Relaxed structures: Pm-3m LaPd3(110) on F-43m CuI(110)

1 cell of LaPd3(110) on 1 of CuI(110), with [001] along [1-10]; the film is strained by +1.2% and +1.2% in the plane and −0.8% along its normal. The learned potential PET-MAD placed the film on the substrate, for up to three pairs of terminations. DFT then relaxed up to 6 Å on each side of the interface, with the rest of the substrate held and the rest of the film rigid, and the same atoms of each slab alone.

The interface (9 Cu, 9 I, 4 La and 12 Pd atoms), relaxed in r2SCAN+rVV10:
34
Lattice="4.2321 0 0 0 5.9851 0 0 0 43.2" pbc="T T F"
I 2.1 1.431 7.16
Cu 4.214 0.667 8.352
Cu 2.138 2.717 9.343
I 0.013 4.346 9.475
Cu 0.006 5.941 11.476
I 2.12 1.448 11.598
Cu 2.116 2.993 13.672
I 0 4.489 13.672
Cu 0 0 15.788
I 2.116 1.496 15.788
Cu 2.116 2.993 17.904
I 0 4.489 17.904
I 2.136 1.46 19.967
Cu 0.023 5.958 20.057
Cu 2.129 3.097 21.939
I 0.009 4.505 22.225
I 1.993 1.427 23.971
Cu 0.388 4.522 24.877
Pd 2.504 3.151 25.911
Pd 2.515 5.747 25.974
La 0.357 1.474 27.115
Pd 0.363 4.449 27.38
Pd 2.478 2.943 28.746
Pd 2.477 5.982 28.76
Pd 0.372 1.47 30.154
La 0.369 4.462 30.21
Pd 2.487 2.971 31.645
Pd 2.489 5.951 31.641
La 0.368 1.47 33.065
Pd 0.376 4.464 33.177
Pd 2.492 3.023 34.646
Pd 2.49 5.904 34.647
Pd 0.373 1.47 35.833
La 0.377 4.474 36.043

The slab of F-43m CuI(110) alone (9 Cu and 9 I atoms), relaxed in r2SCAN+rVV10:
18
Lattice="4.2321 0 0 0 5.9851 0 0 0 30.24" pbc="T T F"
I 2.1 1.431 6.525
Cu 4.214 0.667 7.716
Cu 2.138 2.717 8.707
I 0.013 4.346 8.839
Cu 0.006 5.941 10.84
I 2.12 1.448 10.962
Cu 2.116 2.993 13.036
I 0 4.489 13.036
Cu 0 0 15.152
I 2.116 1.496 15.152
Cu 2.116 2.993 17.268
I 0 4.489 17.268
I 2.122 1.416 19.322
Cu 0.018 5.926 19.524
I 4.124 4.284 21.474
Cu 1.901 2.657 21.574
Cu 0.235 0.657 22.442
I 2.326 1.344 23.705

The strained slab of Pm-3m LaPd3(110) alone (4 La and 12 Pd atoms), relaxed in r2SCAN+rVV10:
16
Lattice="4.2321 0 0 0 5.9851 0 0 0 23.04" pbc="T T F"
Pd 2.514 3.081 6.517
Pd 2.514 5.84 6.516
La 0.395 1.468 7.594
Pd 0.398 4.46 7.761
Pd 2.511 0.004 9.24
Pd 2.511 2.928 9.241
Pd 0.394 1.465 10.637
La 0.394 4.458 10.634
Pd 2.509 2.966 12.106
Pd 2.51 5.947 12.102
La 0.39 1.465 13.527
Pd 0.398 4.46 13.639
Pd 2.514 3.019 15.107
Pd 2.512 5.9 15.108
Pd 0.394 1.466 16.294
La 0.399 4.469 16.504

The interface (9 Cu, 9 I, 4 La and 12 Pd atoms), relaxed in r2SCAN+rVV10:
34
Lattice="4.2321 0 0 0 5.9851 0 0 0 43.2" pbc="T T F"
I 2.1 1.431 6.843
Cu 4.214 0.667 8.034
Cu 2.138 2.717 9.025
I 0.013 4.346 9.158
Cu 0.006 5.941 11.159
I 2.12 1.448 11.281
Cu 2.116 2.993 13.355
I 0 4.489 13.355
Cu 0 0 15.471
I 2.116 1.496 15.471
Cu 2.116 2.993 17.587
I 0 4.489 17.587
I 2.105 1.468 19.674
Cu 4.221 5.971 19.714
Cu 2.096 2.955 21.806
I 4.213 4.429 21.798
I 2.082 1.346 23.833
Cu 4.181 5.335 24.227
Pd 2.064 4.665 25.445
La 4.188 2.464 26.324
Pd 4.18 5.548 26.789
Pd 2.066 1.009 28.021
Pd 2.067 3.879 28.029
Pd 4.182 2.435 29.395
La 4.182 5.426 29.544
Pd 2.066 0.955 30.934
Pd 2.065 3.945 30.935
La 4.182 2.457 32.365
Pd 4.184 5.423 32.448
Pd 2.066 0.881 33.775
Pd 2.067 4.013 33.91
Pd 4.182 2.57 35.149
La 4.184 5.496 35.481
Pd 2.064 1.499 36.381

The strained slab of Pm-3m LaPd3(110) alone (4 La and 12 Pd atoms), relaxed in r2SCAN+rVV10:
16
Lattice="4.2321 0 0 0 5.9851 0 0 0 24" pbc="T T F"
Pd 2.056 4.339 6.56
La 4.174 2.383 7.467
Pd 4.173 5.447 7.772
Pd 2.057 0.902 9.015
Pd 2.058 3.78 9.146
Pd 4.173 2.33 10.47
La 4.174 5.343 10.577
Pd 2.058 0.854 11.995
Pd 2.057 3.843 11.997
La 4.174 2.355 13.427
Pd 4.176 5.322 13.509
Pd 2.058 0.78 14.837
Pd 2.059 3.912 14.972
Pd 4.174 2.469 16.211
La 4.176 5.394 16.543
Pd 2.057 1.398 17.443

The interface (9 Cu, 9 I, 4 La and 12 Pd atoms), relaxed in r2SCAN+rVV10:
34
Lattice="4.2321 0 0 0 5.9851 0 0 0 43.2" pbc="T T F"
I 2.1 1.431 6.942
Cu 4.214 0.667 8.134
Cu 2.138 2.717 9.125
I 0.013 4.346 9.257
Cu 0.006 5.941 11.258
I 2.12 1.448 11.38
Cu 2.116 2.993 13.454
I 0 4.489 13.454
Cu 0 0 15.57
I 2.116 1.496 15.57
Cu 2.116 2.993 17.686
I 0 4.489 17.686
I 2.105 1.459 19.745
Cu 4.222 5.944 19.846
Cu 2.093 3.142 21.674
I 4.21 4.533 22.008
I 2.083 1.442 23.738
Cu 4.195 1.111 25.417
La 2.078 3.815 26.203
Pd 2.078 0.766 26.632
Pd 4.194 5.24 27.721
Pd 4.194 2.391 27.751
Pd 2.078 3.807 29.175
La 2.077 0.812 29.37
Pd 4.193 2.348 30.701
Pd 4.193 5.262 30.7
Pd 2.078 0.815 32.186
La 2.076 3.805 32.242
Pd 4.193 2.251 33.573
Pd 4.195 5.362 33.573
Pd 2.081 3.813 35.097
La 2.078 0.821 35.276
Pd 4.196 2.425 36.301
Pd 4.197 5.201 36.303

The strained slab of Pm-3m LaPd3(110) alone (4 La and 12 Pd atoms), relaxed in r2SCAN+rVV10:
16
Lattice="4.2321 0 0 0 5.9851 0 0 0 23.04" pbc="T T F"
La 2.071 3.826 6.588
Pd 2.07 0.829 6.731
Pd 4.186 2.351 7.923
Pd 4.186 5.293 7.923
Pd 2.07 3.821 9.417
La 2.07 0.829 9.535
Pd 4.186 2.347 10.9
Pd 4.186 5.293 10.901
Pd 2.071 0.828 12.381
La 2.069 3.818 12.437
Pd 4.186 2.264 13.767
Pd 4.188 5.375 13.767
Pd 2.074 3.827 15.291
La 2.071 0.834 15.47
Pd 4.189 2.438 16.495
Pd 4.19 5.214 16.497
